Relaxed surfaces of Ca3Ga2Te2O12 (I41/acd)

Miller indices refer to the conventional cell with roughly a = 12.5 Å, c = 12.5 Å. A slab's termination, or an adsorbate's site, needn't be the most stable one. Unless it was free, the lattice is the bulk crystal's, which may come from another functional.

A (100) slab (24 Ca, 16 Ga, 96 O and 16 Te atoms), relaxed in r2SCAN with the first 56 atoms held:
152
Lattice="12.5378 0 0 0 12.5454 0 0 0 26.7945" pbc="T T F"
O 1.705 0.233 11.683
O 10.833 6.04 11.683
O 4.564 6.506 11.683
O 7.974 12.313 11.683
O 11.952 1.855 11.975
O 0.586 4.418 11.975
O 6.855 8.128 11.975
O 5.683 10.69 11.975
Te 0 0 12.349
Te 6.269 0 12.349
Ca 9.403 1.568 12.349
Ca 3.134 4.705 12.349
Te 0 6.273 12.349
Te 6.269 6.273 12.349
Ca 9.403 7.841 12.349
Ca 3.134 10.977 12.349
O 6.855 1.855 12.724
O 5.683 4.418 12.724
O 11.952 8.128 12.724
O 0.586 10.69 12.724
O 4.564 0.233 13.016
O 7.974 6.04 13.016
O 1.705 6.506 13.016
O 10.833 12.313 13.016
O 2.468 2.903 13.779
O 10.07 3.369 13.779
O 3.801 9.176 13.779
O 8.737 9.642 13.779
Ca 0 3.136 13.931
Ga 6.269 3.136 13.889
Ga 0 9.409 13.889
Ca 6.269 9.409 13.931
O 0.434 0.631 14.204
O 12.104 5.641 14.204
O 5.835 6.904 14.204
O 6.703 11.914 14.204
O 9.028 1.281 14.898
O 3.509 4.991 14.898
O 9.778 7.554 14.898
O 2.76 11.264 14.898
O 4.989 2.505 15.05
O 7.548 3.768 15.05
O 1.28 8.778 15.05
O 11.258 10.04 15.05
Ga 1.595 0 15.484
Ca 4.716 0 15.484
Ga 7.864 0 15.484
Ca 10.985 0 15.484
Te 3.134 3.136 15.484
Te 9.403 3.136 15.484
Ca 1.553 6.273 15.484
Ga 4.674 6.273 15.484
Ca 7.822 6.273 15.484
Ga 10.943 6.273 15.484
Te 3.134 9.409 15.484
Te 9.403 9.409 15.484
O 2.394 3.514 7.393
O 8.662 9.032 7.393
O 10.418 2.747 7.499
O 4.149 9.799 7.499
Ca 0.063 3.597 7.576
Ca 6.332 8.948 7.576
O 5.893 0.378 7.826
Ga 6.083 2.167 7.831
Ga 12.352 10.378 7.831
O 12.162 12.167 7.826
O 0.18 5.715 8.048
O 6.449 6.83 8.048
O 7.803 2.246 8.321
O 1.534 10.299 8.321
O 5.055 3.48 8.482
O 11.324 9.065 8.482
O 9.018 4.9 8.592
O 2.749 7.646 8.592
O 3.326 1.305 8.695
O 9.595 11.241 8.695
Te 9.469 3.067 9.046
Te 3.201 9.479 9.046
Te 3.064 3.191 9.066
Ga 7.766 6.192 9.064
Ga 1.497 6.353 9.064
Te 9.333 9.355 9.066
Ga 4.654 0.132 9.176
Ga 10.923 12.413 9.176
Ca 1.564 0.031 9.364
Ca 10.949 6.135 9.366
Ca 4.68 6.41 9.366
Ca 7.833 12.514 9.364
O 1.192 2.568 9.546
O 7.461 9.978 9.546
O 2.761 5.074 9.627
O 9.03 7.471 9.627
O 9.892 1.226 9.748
O 11.176 3.805 9.74
O 4.907 8.74 9.74
O 3.623 11.319 9.748
O 5.832 0.673 10.523
O 6.719 5.591 10.541
O 0.45 6.954 10.541
O 12.101 11.872 10.523
O 8.58 3.141 10.689
O 2.311 9.405 10.689
O 3.82 3.064 10.765
Ga 12.511 3.148 10.792
Ca 6.254 3.215 10.765
Ca 12.523 9.33 10.765
Ga 6.242 9.397 10.792
O 10.089 9.481 10.765
O 11.257 2.531 15.91
O 1.28 3.741 15.91
O 7.549 8.805 15.91
O 4.989 10.014 15.91
O 2.808 1.236 16.064
O 9.73 5.036 16.064
O 3.461 7.51 16.064
O 9.077 11.309 16.064
O 6.696 0.683 16.726
O 5.842 5.589 16.728
O 12.11 6.956 16.728
O 0.427 11.862 16.726
Ga 0 3.137 17.139
Ga 6.269 9.409 17.139
O 8.774 2.937 17.22
O 3.764 3.333 17.221
O 10.033 9.212 17.221
O 2.505 9.608 17.22
Ca 6.269 3.137 17.314
Ca 0 9.409 17.314
O 10.847 0.548 18.029
O 1.692 5.724 18.032
O 7.961 6.822 18.032
O 4.578 11.997 18.029
O 0.754 1.776 18.067
O 11.784 4.497 18.068
O 5.515 8.049 18.068
O 7.023 10.77 18.067
Te 6.292 0.013 18.503
Ca 3.183 1.375 18.519
Ca 9.356 4.896 18.519
Te 6.246 6.259 18.504
Te 12.515 6.286 18.504
Ca 3.087 7.65 18.519
Ca 9.451 11.17 18.519
Te 0.023 12.532 18.503
O 5.545 1.669 18.963
O 6.992 4.603 18.963
O 0.724 7.942 18.963
O 11.814 10.877 18.963
O 7.834 0.133 19.48
O 4.704 6.141 19.482
O 10.973 6.404 19.482
O 1.565 12.412 19.48
